Relaxed structures from a DFT study of N on S's site in free-standing monolayer 1T-ZrS2

They can include metastable forms and reference structures, such as a clean host or a free molecule. Learned potentials proposed many of the starting structures, and made any amorphous part.

A slab (NS71Zr36, charge +2, net moment 1 μB), relaxed in r2SCAN+rVV10:
108
Lattice="22.0701 0 0 -11.035 19.1132 0 0 0 19" pbc="T T F"
S 3.849 4.348 7.897
S 1.819 1.019 7.985
S 5.564 1.084 8.049
S 20.227 1.061 7.991
S -0.048 4.254 7.985
S 18.239 4.314 8.022
S 11.016 16.824 8.021
S 9.216 1.084 8.125
S 12.87 1.088 8.143
S 7.386 4.271 8.143
S 5.552 7.447 8.144
S -1.887 7.455 8.059
S 1.881 7.464 8.052
S 16.489 7.451 8.139
S -3.71 10.618 8.114
S -0.002 10.633 8.084
S 3.707 10.626 8.128
S 12.858 13.74 8.137
S -5.534 13.776 8.112
S -1.84 13.803 8.102
S 1.848 13.805 8.119
S 5.537 13.787 8.145
S -7.363 16.938 8.055
S -3.667 16.981 8.08
S 0.006 16.997 8.117
S 3.683 16.993 8.125
S 16.59 1.04 8.186
S 11.037 4.267 8.184
S 14.679 4.263 8.178
S 9.204 7.437 8.205
S 12.853 7.434 8.21
S 7.374 10.609 8.185
S 11.025 10.598 8.209
S 14.682 10.6 8.166
S 9.192 13.765 8.177
S 7.355 17.031 8.186
Zr 2.067 3.319 9.071
N 21.095 1.56 9.348
Zr 20.052 3.411 9.384
Zr 0.013 6.417 9.406
Zr 11.143 18.844 9.385
Zr -7.312 19.103 9.402
Zr 14.665 0.002 9.541
Zr 18.323 6.467 9.54
Zr -1.841 9.58 9.513
Zr 1.827 9.584 9.512
Zr -3.673 12.746 9.543
Zr -0.005 12.753 9.544
Zr 12.924 15.818 9.538
Zr -5.498 15.915 9.508
Zr -1.833 15.919 9.542
Zr 5.496 15.884 9.542
Zr -3.661 19.09 9.509
Zr 5.603 3.174 9.557
Zr 9.22 3.188 9.598
Zr 12.855 3.195 9.632
Zr 16.486 3.195 9.604
Zr 7.368 6.377 9.63
Zr 14.683 6.382 9.648
Zr 3.713 6.452 9.559
Zr 5.532 9.577 9.601
Zr 16.533 9.582 9.593
Zr 3.663 12.737 9.574
Zr 7.355 12.721 9.632
Zr 11.028 12.71 9.646
Zr 14.726 12.712 9.592
Zr 1.831 15.923 9.558
Zr 9.171 15.867 9.603
Zr -0.012 19.103 9.571
Zr 11.026 6.377 9.661
Zr 9.196 9.545 9.661
Zr 12.862 9.55 9.657
Zr 7.251 19.052 9.739
S 3.547 2.181 10.774
S 1.824 5.167 10.776
S -1.819 5.325 10.909
S 0 8.456 10.925
S -9.17 18.061 10.908
S -5.552 18.071 10.92
S 7.328 2.096 10.999
S 11.019 2.101 11.042
S 14.71 2.104 11.037
S 18.452 2.194 10.957
S 5.476 5.285 10.992
S 16.574 5.323 11.025
S -3.66 8.51 10.999
S 3.641 8.484 11.002
S -5.499 11.692 11.024
S -1.836 11.672 10.977
S 1.822 11.668 10.989
S 5.49 11.678 11.044
S -7.334 14.875 10.997
S -3.685 14.874 10.975
S -0.007 14.863 10.992
S 3.673 14.871 11.006
S 7.338 14.873 11.037
S 11.058 14.877 11.024
S -1.86 18.045 10.986
S 1.84 18.046 11.005
S 9.288 18.067 10.957
S 9.177 5.287 11.07
S 12.871 5.298 11.087
S 7.329 8.489 11.07
S 11.029 8.491 11.103
S 14.729 8.505 11.07
S 9.185 11.683 11.086
S 12.891 11.69 11.068
S 5.478 18.029 11.063

A slab (NS71Zr36, net moment 1 μB), relaxed in r2SCAN+rVV10:
108
Lattice="22.0701 0 0 -11.035 19.1132 0 0 0 19" pbc="T T F"
S 1.909 1.019 7.97
S 20.163 1.018 7.972
S 3.67 4.239 8.04
S 18.406 4.238 8.039
S 0.002 4.326 7.971
S 11.036 16.996 8.043
S 5.545 1.046 8.076
S 12.87 1.05 8.12
S 16.53 1.045 8.076
S 9.204 1.05 8.12
S 7.366 4.243 8.082
S 11.037 4.238 8.103
S 14.709 4.242 8.08
S 5.52 7.439 8.083
S 9.198 7.432 8.09
S 12.875 7.432 8.089
S 16.554 7.439 8.081
S -1.839 7.46 8.076
S 1.842 7.46 8.077
S -3.672 10.627 8.122
S 0.002 10.63 8.133
S 3.675 10.627 8.122
S 7.352 10.621 8.107
S 11.037 10.616 8.092
S 14.722 10.621 8.107
S -5.505 13.8 8.124
S -1.834 13.804 8.148
S 1.837 13.804 8.147
S 5.509 13.801 8.124
S 9.192 13.796 8.086
S 12.883 13.796 8.086
S -7.33 16.97 8.078
S -3.665 16.98 8.134
S 0.002 16.982 8.146
S 3.67 16.98 8.134
S 7.335 16.971 8.08
Zr 3.66 0.008 9.493
Zr 18.413 0.008 9.498
Zr 0.001 0.19 9.499
Zr -1.676 3.09 9.499
Zr 1.676 3.091 9.498
Zr 5.463 3.186 9.478
Zr 9.182 3.182 9.546
Zr 12.889 3.183 9.545
Zr 16.608 3.186 9.476
Zr -3.651 6.32 9.478
Zr 0.003 6.349 9.495
Zr 3.657 6.321 9.48
Zr 7.345 6.361 9.517
Zr 11.038 6.366 9.529
Zr 14.731 6.361 9.517
Zr -5.508 9.543 9.548
Zr 5.512 9.543 9.549
Zr 9.194 9.557 9.532
Zr 12.879 9.557 9.531
Zr 11.037 12.757 9.522
Zr 9.228 15.973 9.482
Zr 12.845 15.971 9.482
Zr 7.347 0.006 9.565
Zr 11.037 0.003 9.577
Zr 14.726 0.006 9.565
Zr -1.84 9.541 9.566
Zr 1.842 9.542 9.566
Zr -3.681 12.738 9.581
Zr 0.001 12.736 9.59
Zr 3.684 12.737 9.579
Zr -7.361 12.753 9.552
Zr 7.365 12.754 9.551
Zr -5.529 15.931 9.568
Zr -1.843 15.928 9.59
Zr 1.845 15.929 9.589
Zr 5.532 15.93 9.569
N 0.001 2.123 10.185
S 3.629 2.125 10.922
S 18.444 2.126 10.922
S -1.816 5.262 10.922
S 1.818 5.262 10.923
S 5.499 5.295 10.945
S 16.574 5.295 10.943
S 11.038 14.888 10.949
S -9.222 18.093 10.923
S 9.226 18.092 10.925
S 7.332 2.142 10.969
S 11.037 2.138 10.994
S 14.743 2.143 10.968
S 9.19 5.315 10.972
S 12.884 5.315 10.972
S -3.68 8.458 10.97
S 0.002 8.469 10.981
S 3.683 8.458 10.97
S 7.361 8.481 10.975
S 11.037 8.492 10.972
S 14.712 8.481 10.974
S -5.529 11.669 10.998
S -1.843 11.668 11.018
S 1.847 11.668 11.018
S 5.532 11.67 10.998
S 9.209 11.68 10.977
S 12.865 11.68 10.977
S -7.385 14.877 10.973
S -3.688 14.864 11.019
S 0.002 14.864 11.03
S 3.691 14.863 11.018
S 7.389 14.877 10.973
S -5.536 18.062 10.98
S -1.843 18.061 11.017
S 1.846 18.061 11.017
S 5.539 18.062 10.982

A slab (NS71Zr36, net moment 1 μB), relaxed in r2SCAN+rVV10:
108
Lattice="22.0701 0 0 -11.035 19.1132 0 0 0 19" pbc="T T F"
S 20.117 0.997 7.849
S 3.823 4.331 8.023
S 18.252 4.31 8.102
S 11.02 16.838 8.102
S 1.755 1.054 8.172
S 5.533 1.061 8.183
S 9.208 1.055 8.231
S -0.049 4.179 8.173
S 7.369 4.255 8.216
S 11.013 4.251 8.219
S 14.649 4.275 8.214
S -1.871 7.441 8.18
S 1.846 7.447 8.184
S 5.53 7.44 8.216
S 9.186 7.427 8.239
S 12.847 7.437 8.235
S 16.507 7.449 8.21
S -3.692 10.623 8.218
S -0.008 10.635 8.209
S 3.679 10.632 8.231
S 7.349 10.597 8.219
S 11.025 10.593 8.235
S 14.698 10.609 8.213
S 9.188 13.734 8.213
S -5.521 13.789 8.218
S -1.833 13.808 8.24
S 12.866 13.757 8.209
S -7.365 16.958 8.18
S -3.668 16.974 8.209
S 12.891 1.046 8.26
S 16.579 1.057 8.277
S 1.841 13.825 8.26
S 5.512 13.827 8.259
S 0.019 16.98 8.26
S 3.695 17 8.284
S 7.366 17.015 8.276
Zr 2.078 3.324 9.277
N 20.616 1.284 9.524
Zr 20.008 3.302 9.475
Zr 11.025 18.863 9.476
Zr 16.46 3.188 9.641
Zr -0.016 6.374 9.568
Zr 18.32 6.441 9.648
Zr -1.847 9.563 9.64
Zr 1.822 9.579 9.633
Zr 9.151 15.848 9.64
Zr 12.899 15.831 9.648
Zr -5.516 15.917 9.64
Zr -7.363 19.098 9.567
Zr -3.668 19.087 9.632
Zr 14.78 0 9.727
Zr 18.618 0.131 9.718
Zr 5.606 3.169 9.657
Zr 9.219 3.179 9.666
Zr 12.849 3.177 9.665
Zr 7.366 6.376 9.688
Zr 11.024 6.374 9.688
Zr 14.678 6.381 9.687
Zr 3.709 6.456 9.658
Zr 9.193 9.546 9.687
Zr 12.859 9.548 9.684
Zr 5.524 9.581 9.666
Zr 16.531 9.575 9.666
Zr -3.673 12.745 9.664
Zr 7.337 12.726 9.663
Zr 11.025 12.707 9.686
Zr 14.719 12.714 9.666
Zr 0.004 12.753 9.69
Zr 3.683 12.768 9.683
Zr -1.828 15.926 9.69
Zr 1.859 15.939 9.732
Zr 5.551 15.986 9.727
Zr 0.024 19.104 9.683
S 3.578 2.177 10.943
S 1.835 5.196 10.944
S -1.846 5.255 11.014
S -9.245 18.072 11.015
S 7.336 2.109 11.111
S 11.019 2.123 11.124
S 14.686 2.153 11.133
S 18.303 2.276 11.111
S 5.495 5.296 11.081
S 9.182 5.297 11.122
S 12.855 5.306 11.121
S 16.534 5.345 11.094
S -0.006 8.442 11.057
S -3.677 8.5 11.109
S 3.655 8.484 11.112
S 7.339 8.489 11.122
S 11.025 8.489 11.137
S 14.71 8.505 11.12
S -5.513 11.683 11.112
S -1.843 11.664 11.107
S 1.835 11.658 11.11
S 5.509 11.667 11.123
S 9.184 11.666 11.12
S 12.881 11.672 11.119
S 7.369 14.828 11.132
S 11.057 14.832 11.093
S -7.351 14.864 11.108
S -3.695 14.87 11.106
S -0.008 14.861 11.146
S 9.283 17.899 11.111
S -5.566 18.072 11.056
S -1.861 18.059 11.11
S 5.612 18.106 11.133
S 3.695 14.864 11.15
S 1.845 18.066 11.151

A slab (NS71Zr36, charge +1), relaxed in r2SCAN+rVV10:
108
Lattice="22.0701 0 0 -11.035 19.1132 0 0 0 19" pbc="T T F"
S 20.113 0.999 7.853
S 3.833 4.336 8.021
S 18.254 4.311 8.104
S 11.021 16.839 8.112
S 1.753 1.051 8.165
S 5.534 1.068 8.179
S 9.207 1.058 8.226
S -0.051 4.175 8.163
S 7.367 4.257 8.219
S 11.013 4.256 8.226
S 14.649 4.278 8.211
S -1.875 7.439 8.178
S 1.854 7.443 8.177
S 5.53 7.439 8.22
S 9.187 7.43 8.247
S 12.846 7.44 8.244
S 16.512 7.449 8.214
S -3.695 10.622 8.219
S -0.007 10.636 8.207
S 3.682 10.631 8.227
S 7.353 10.598 8.231
S 11.025 10.595 8.249
S 14.695 10.61 8.231
S 9.191 13.735 8.221
S -5.524 13.789 8.222
S -1.833 13.808 8.236
S 12.866 13.763 8.222
S -7.37 16.954 8.185
S -3.668 16.973 8.21
S 12.893 1.045 8.254
S 16.581 1.052 8.277
S 1.841 13.826 8.257
S 5.514 13.828 8.259
S 0.019 16.979 8.257
S 3.697 16.999 8.286
S 7.365 17.018 8.281
Zr 2.082 3.325 9.253
N 20.613 1.281 9.526
Zr 20.012 3.299 9.471
Zr -0.015 6.374 9.546
Zr 11.027 18.867 9.477
Zr 16.463 3.18 9.63
Zr -1.842 9.564 9.63
Zr 1.822 9.581 9.624
Zr -5.512 15.921 9.635
Zr 9.146 15.854 9.641
Zr -7.359 19.099 9.55
Zr -3.665 19.085 9.626
Zr 18.62 0.132 9.726
Zr 5.61 3.168 9.662
Zr 9.224 3.178 9.662
Zr 12.854 3.171 9.658
Zr 7.367 6.377 9.693
Zr 11.025 6.372 9.693
Zr 14.675 6.377 9.692
Zr 18.318 6.434 9.653
Zr 3.709 6.459 9.661
Zr 9.191 9.548 9.697
Zr 12.857 9.548 9.696
Zr 5.524 9.585 9.665
Zr 16.532 9.574 9.668
Zr -3.671 12.746 9.662
Zr 7.334 12.733 9.665
Zr 11.02 12.708 9.702
Zr 14.718 12.715 9.673
Zr 0.006 12.755 9.685
Zr 3.682 12.77 9.676
Zr 12.893 15.832 9.663
Zr -1.825 15.926 9.686
Zr 1.862 15.941 9.728
Zr 5.548 15.987 9.732
Zr 0.027 19.103 9.674
Zr 3.745 19.111 9.729
S 3.571 2.181 10.928
S 1.833 5.187 10.927
S -1.843 5.254 11.007
S -0.008 8.438 11.043
S -9.244 18.078 11.014
S -5.569 18.073 11.047
S 7.34 2.104 11.1
S 11.02 2.122 11.117
S 14.685 2.153 11.124
S 18.299 2.28 11.109
S 5.49 5.293 11.082
S 9.182 5.293 11.122
S 12.855 5.302 11.121
S 16.535 5.339 11.089
S -3.676 8.499 11.096
S 3.651 8.489 11.1
S 7.335 8.49 11.125
S 11.023 8.487 11.139
S 14.711 8.503 11.122
S -5.515 11.68 11.113
S -1.844 11.661 11.097
S 1.832 11.657 11.103
S 5.507 11.667 11.121
S 9.179 11.667 11.128
S 12.882 11.672 11.127
S 7.366 14.828 11.131
S 11.052 14.837 11.099
S -7.35 14.865 11.103
S -3.695 14.87 11.099
S -0.008 14.86 11.136
S 3.691 14.861 11.147
S 9.285 17.897 11.115
S -1.861 18.058 11.103
S 1.841 18.066 11.146
S 5.607 18.105 11.136

A slab (NS71Zr36, charge +1), relaxed in r2SCAN+rVV10:
108
Lattice="22.0701 0 0 -11.035 19.1132 0 0 0 19" pbc="T T F"
S 1.933 0.85 7.926
S 3.613 4.21 7.92
S -0.137 4.435 7.927
S 5.552 1.027 8.055
S 9.208 1.055 8.113
S 12.899 1.083 8.134
S 7.321 4.225 8.08
S 11.029 4.247 8.145
S 18.335 4.29 8.145
S 5.48 7.413 8.08
S 9.183 7.425 8.135
S -1.918 7.493 8.123
S 1.825 7.48 8.055
S -0.016 10.64 8.127
S 3.678 10.633 8.113
S 7.353 10.613 8.144
S -1.841 13.804 8.142
S 1.85 13.814 8.126
S 5.548 13.815 8.134
S -7.343 16.892 8.123
S 11.044 16.92 8.144
S -3.668 16.966 8.127
S 0.014 16.995 8.126
S 3.715 17.011 8.125
S 16.656 1.08 8.201
S 20.541 1.242 8.23
S 14.719 4.262 8.193
S 12.862 7.431 8.191
S 16.508 7.452 8.179
S -3.709 10.628 8.171
S 11.027 10.608 8.19
S 14.693 10.607 8.193
S -5.525 13.773 8.17
S 9.211 13.802 8.192
S 12.869 13.756 8.178
S 7.423 17.072 8.2
Zr 1.695 3.103 9.089
Zr 5.452 3.151 9.477
Zr 9.168 3.18 9.548
Zr 3.615 6.332 9.477
Zr 7.306 6.342 9.518
Zr -0.002 6.424 9.463
Zr 5.498 9.535 9.547
Zr 1.832 9.573 9.549
Zr 5.538 15.919 9.549
Zr -7.312 19.086 9.463
Zr -3.668 19.1 9.548
Zr 11.036 0.003 9.563
Zr 14.716 0.023 9.55
N -0.471 1.852 9.581
Zr 12.86 3.194 9.604
Zr 16.542 3.215 9.65
Zr -1.905 3.406 9.597
Zr 10.997 6.36 9.597
Zr -3.733 6.464 9.595
Zr 9.168 9.529 9.596
Zr 12.847 9.541 9.644
Zr -1.84 9.591 9.584
Zr 16.532 9.581 9.636
Zr -3.667 12.749 9.601
Zr 3.681 12.742 9.563
Zr 7.357 12.725 9.602
Zr 14.724 12.713 9.635
Zr 0.01 12.759 9.572
Zr -9.143 15.834 9.594
Zr -5.488 15.91 9.584
Zr -1.82 15.928 9.572
Zr 1.859 15.939 9.558
Zr 9.215 15.904 9.648
Zr -10.878 18.947 9.596
Zr 14.678 6.377 9.652
Zr 11.022 12.709 9.651
Zr 7.346 19.107 9.73
S 3.456 2.156 10.778
S 1.756 5.101 10.778
S 5.43 5.259 10.917
S 7.275 2.132 10.953
S 11 2.123 11.006
S 14.706 2.116 11.037
S 9.131 5.289 10.993
S -1.804 5.4 11.035
S 3.645 8.42 10.952
S 7.306 8.449 10.993
S 0.011 8.497 10.98
S -1.819 11.699 11.032
S 1.854 11.685 11.002
S 5.499 11.651 11.005
S -3.652 14.874 11.032
S 0.028 14.882 11.008
S 3.705 14.884 10.995
S 7.346 14.864 11.036
S -9.1 18.037 11.034
S -5.51 18.061 10.979
S -1.828 18.062 11.002
S 1.868 18.065 10.995
S 5.535 18.062 11.049
S 18.46 2.191 11.053
S 12.835 5.299 11.057
S 16.553 5.338 11.07
S -3.674 8.522 11.06
S 10.993 8.471 11.053
S 14.7 8.499 11.08
S -5.505 11.688 11.074
S 9.167 11.652 11.056
S 12.871 11.667 11.08
S -7.331 14.857 11.059
S 11.06 14.852 11.069
S 9.288 18.078 11.052

A slab (NS71Zr36, charge +1), relaxed in r2SCAN+rVV10:
108
Lattice="22.0701 0 0 -11.035 19.1132 0 0 0 19" pbc="T T F"
S 1.049 1.226 7.85
S 21.014 1.226 7.849
S 9.191 1.089 7.997
S 12.877 1.086 8.006
S -1.853 13.78 8.05
S -3.714 16.981 8.037
S 0.002 16.997 8.006
S 5.398 0.993 8.122
S 16.663 0.989 8.134
S 3.556 4.215 8.126
S 14.749 4.248 8.058
S 18.506 4.208 8.124
S 7.314 4.255 8.059
S 11.032 4.261 8.055
S 5.493 7.45 8.106
S 16.57 7.443 8.088
S -1.82 7.465 8.128
S 1.817 7.468 8.138
S 9.176 7.459 8.097
S 12.882 7.456 8.089
S -3.686 10.62 8.105
S 0.002 10.611 8.115
S 3.683 10.622 8.131
S 14.702 10.648 8.143
S -5.561 13.785 8.099
S 1.855 13.781 8.067
S 5.554 13.785 8.133
S 3.711 16.977 8.063
S -0.004 4.405 8.156
S 7.354 10.652 8.168
S 11.027 10.668 8.166
S 9.202 13.859 8.236
S 12.849 13.86 8.219
S -7.406 17.07 8.221
S 7.393 17.065 8.24
S 11.026 17.105 8.372
Zr 7.423 0.032 9.419
Zr 14.639 0.031 9.438
Zr -1.838 15.923 9.43
Zr 11.031 0.01 9.451
Zr 5.439 3.204 9.462
Zr 9.176 3.215 9.496
Zr 12.885 3.215 9.5
Zr 16.621 3.204 9.466
Zr -3.661 6.363 9.498
Zr 3.655 6.363 9.509
Zr 7.331 6.369 9.521
Zr 11.031 6.379 9.493
Zr 14.732 6.369 9.509
Zr -3.671 12.721 9.532
Zr -0.004 12.75 9.505
Zr -5.499 15.848 9.497
Zr 5.491 15.847 9.531
Zr 1.83 15.923 9.451
Zr -0.004 6.428 9.636
Zr -5.519 9.556 9.557
Zr -1.845 9.567 9.57
Zr 1.838 9.567 9.587
Zr 5.512 9.556 9.587
Zr 9.189 9.554 9.573
Zr 12.873 9.554 9.561
Zr 3.663 12.721 9.561
Zr 14.692 12.743 9.627
Zr -1.635 3.207 9.724
Zr 1.625 3.207 9.724
Zr 7.37 12.742 9.661
Zr 11.031 12.752 9.651
Zr 9.224 15.959 9.685
Zr 12.839 15.959 9.671
Zr -7.142 18.989 9.812
Zr 7.134 18.99 9.824
Zr -0.003 0.205 10.004
N -0.003 2.224 10.517
S 3.598 2.113 10.939
S 7.339 2.113 10.888
S 11.03 2.116 10.897
S 14.723 2.118 10.897
S 18.467 2.116 10.945
S 5.493 5.277 10.948
S 9.188 5.3 10.94
S 12.878 5.303 10.937
S 16.57 5.283 10.942
S -3.652 14.893 10.936
S -0.011 14.904 10.907
S -1.837 18.063 10.881
S 1.821 18.065 10.895
S -3.685 8.481 10.981
S 3.672 8.476 11.002
S 7.349 8.467 10.997
S 11.035 8.467 10.983
S 14.719 8.47 10.979
S -0.009 8.579 11.046
S -5.494 11.681 11.001
S -1.84 11.727 10.98
S 1.822 11.727 10.996
S 5.485 11.68 11.033
S -7.305 14.881 11.035
S 3.639 14.894 10.964
S -1.832 5.353 11.053
S 1.821 5.35 11.057
S 9.192 11.661 11.067
S 12.881 11.663 11.052
S 7.303 14.883 11.063
S 11.037 14.877 11.131
S -5.37 18.005 11.059
S 5.363 18.01 11.081
S -9.132 18.136 11.141
S 9.128 18.139 11.151

A slab (NS71Zr36, charge +2, net moment 1 μB), relaxed in HSE06:
108
Lattice="22.0655 0 0 -11.0328 19.1093 0 0 0 19" pbc="T T F"
S 3.862 4.354 7.898
S 1.82 1.024 7.999
S 20.221 1.059 8.003
S -0.043 4.25 7.999
S 18.233 4.308 8.04
S 11.008 16.82 8.038
S 5.566 1.086 8.054
S 9.218 1.087 8.132
S 7.394 4.275 8.149
S -1.885 7.449 8.065
S 1.885 7.463 8.055
S 5.56 7.45 8.149
S -3.71 10.613 8.114
S 0.001 10.628 8.081
S 3.711 10.625 8.131
S 12.854 13.741 8.149
S -5.535 13.775 8.114
S -1.839 13.801 8.097
S 1.852 13.803 8.119
S -7.363 16.938 8.064
S -3.667 16.981 8.08
S 0.008 16.997 8.12
S 3.686 16.991 8.141
S 16.586 1.035 8.215
S 12.872 1.09 8.159
S 11.041 4.269 8.198
S 14.681 4.26 8.199
S 9.21 7.44 8.216
S 12.856 7.434 8.225
S 16.488 7.446 8.151
S 7.379 10.612 8.196
S 11.028 10.601 8.224
S 14.68 10.598 8.175
S 5.541 13.788 8.158
S 9.191 13.768 8.197
S 7.351 17.031 8.215
Zr 2.086 3.328 9.069
N 21.09 1.559 9.34
Zr 20.047 3.406 9.388
Zr 0.019 6.413 9.403
Zr 11.135 18.842 9.386
Zr -7.309 19.103 9.403
Zr 18.321 6.467 9.545
Zr -1.839 9.577 9.502
Zr 1.829 9.581 9.506
Zr -3.671 12.744 9.532
Zr -0.005 12.75 9.532
Zr 12.922 15.817 9.543
Zr -5.498 15.914 9.501
Zr -1.833 15.915 9.532
Zr -3.66 19.087 9.505
Zr 14.654 0.001 9.556
Zr 5.614 3.178 9.553
Zr 9.224 3.19 9.6
Zr 12.854 3.197 9.644
Zr 16.483 3.193 9.623
Zr 7.372 6.379 9.631
Zr 3.721 6.458 9.554
Zr -5.534 9.582 9.592
Zr 5.536 9.579 9.6
Zr -7.341 12.711 9.591
Zr 3.662 12.732 9.57
Zr 7.357 12.718 9.641
Zr 1.829 15.919 9.554
Zr 5.49 15.874 9.556
Zr 9.167 15.864 9.622
Zr -0.014 19.099 9.57
Zr 11.027 6.379 9.667
Zr 14.683 6.381 9.658
Zr 9.199 9.545 9.666
Zr 12.863 9.55 9.663
Zr 11.028 12.71 9.655
Zr 7.231 19.037 9.768
S 3.556 2.189 10.764
S 1.835 5.17 10.765
S -1.813 5.321 10.901
S 0.003 8.456 10.91
S -9.17 18.064 10.901
S -5.548 18.069 10.91
S 7.331 2.097 10.99
S 11.016 2.1 11.039
S 14.703 2.103 11.045
S 18.452 2.193 10.961
S 5.481 5.288 10.982
S 16.575 5.326 11.029
S -3.654 8.511 10.99
S 3.643 8.486 10.99
S -5.493 11.692 11.013
S -1.835 11.67 10.958
S 1.821 11.665 10.974
S 5.488 11.675 11.038
S -7.329 14.875 10.989
S -3.683 14.871 10.958
S -0.01 14.857 10.975
S 3.665 14.863 11.002
S 7.335 14.866 11.044
S 11.061 14.876 11.027
S -1.859 18.039 10.974
S 1.833 18.037 11.002
S 9.288 18.067 10.96
S 9.179 5.288 11.065
S 12.87 5.3 11.089
S 7.331 8.49 11.065
S 11.031 8.492 11.102
S 14.732 8.507 11.067
S 9.186 11.681 11.087
S 12.894 11.69 11.066
S 5.466 18.018 11.08

A slab (NS71Zr36, charge +1), relaxed in HSE06:
108
Lattice="22.0655 0 0 -11.0328 19.1093 0 0 0 19" pbc="T T F"
S 20.094 0.995 7.851
S 3.852 4.347 8.019
S 18.25 4.307 8.099
S 11.017 16.838 8.099
S 1.753 1.059 8.163
S 5.541 1.073 8.182
S 9.21 1.061 8.241
S -0.043 4.173 8.161
S 7.376 4.261 8.233
S 11.014 4.256 8.244
S 14.642 4.279 8.219
S -1.871 7.439 8.176
S 1.861 7.446 8.18
S 5.54 7.441 8.231
S 16.509 7.447 8.215
S -3.69 10.621 8.219
S -0.003 10.638 8.214
S 3.685 10.631 8.237
S 7.355 10.594 8.239
S 14.694 10.607 8.23
S 9.189 13.728 8.216
S -5.518 13.788 8.219
S -1.827 13.808 8.244
S 12.866 13.759 8.212
S -7.364 16.955 8.177
S -3.66 16.974 8.215
S 12.89 1.046 8.271
S 16.573 1.048 8.283
S 9.19 7.428 8.262
S 12.845 7.437 8.255
S 11.025 10.59 8.252
S 1.842 13.827 8.271
S 5.511 13.827 8.267
S 0.023 16.978 8.272
S 3.695 16.997 8.3
S 7.357 17.016 8.282
Zr 2.1 3.336 9.235
N 20.601 1.275 9.514
Zr 20.008 3.289 9.453
Zr -0.011 6.373 9.535
Zr 11.017 18.864 9.458
Zr -7.357 19.098 9.537
Zr 16.459 3.178 9.62
Zr 18.317 6.432 9.642
Zr -1.84 9.562 9.624
Zr 1.824 9.581 9.624
Zr 12.891 15.83 9.641
Zr -5.51 15.92 9.625
Zr 9.143 15.851 9.621
Zr -3.662 19.083 9.627
Zr 18.619 0.134 9.721
Zr 5.618 3.171 9.659
Zr 9.227 3.179 9.673
Zr 12.854 3.172 9.666
Zr 7.371 6.379 9.704
Zr 11.027 6.373 9.704
Zr 14.676 6.376 9.694
Zr 3.716 6.465 9.658
Zr 9.194 9.548 9.701
Zr 12.858 9.547 9.694
Zr 5.528 9.587 9.669
Zr 16.531 9.572 9.661
Zr -3.668 12.745 9.656
Zr 7.335 12.731 9.66
Zr 11.021 12.707 9.69
Zr 14.718 12.714 9.659
Zr 0.007 12.753 9.689
Zr 3.684 12.769 9.68
Zr -1.823 15.924 9.69
Zr 1.863 15.939 9.739
Zr 5.548 15.986 9.735
Zr 0.029 19.1 9.684
Zr 3.746 19.107 9.737
S 3.571 2.186 10.908
S 1.84 5.185 10.907
S -1.839 5.246 10.982
S -0.007 8.433 11.029
S -9.246 18.076 10.985
S -5.572 18.071 11.031
S 7.339 2.104 11.097
S 11.021 2.123 11.121
S 14.69 2.156 11.12
S 18.3 2.285 11.089
S 5.491 5.294 11.077
S 9.185 5.294 11.126
S 12.859 5.304 11.121
S 16.539 5.337 11.075
S -3.672 8.496 11.08
S 3.653 8.49 11.094
S 7.338 8.494 11.124
S 11.027 8.491 11.136
S 14.713 8.505 11.112
S -5.514 11.68 11.096
S -1.845 11.657 11.087
S 1.834 11.654 11.098
S 5.511 11.669 11.116
S 9.183 11.671 11.117
S 12.883 11.675 11.11
S 7.373 14.828 11.117
S 11.053 14.839 11.073
S -7.351 14.866 11.079
S -3.699 14.868 11.088
S -0.009 14.857 11.135
S 3.694 14.858 11.146
S 9.29 17.889 11.092
S -1.863 18.054 11.101
S 1.842 18.063 11.149
S 5.611 18.101 11.131
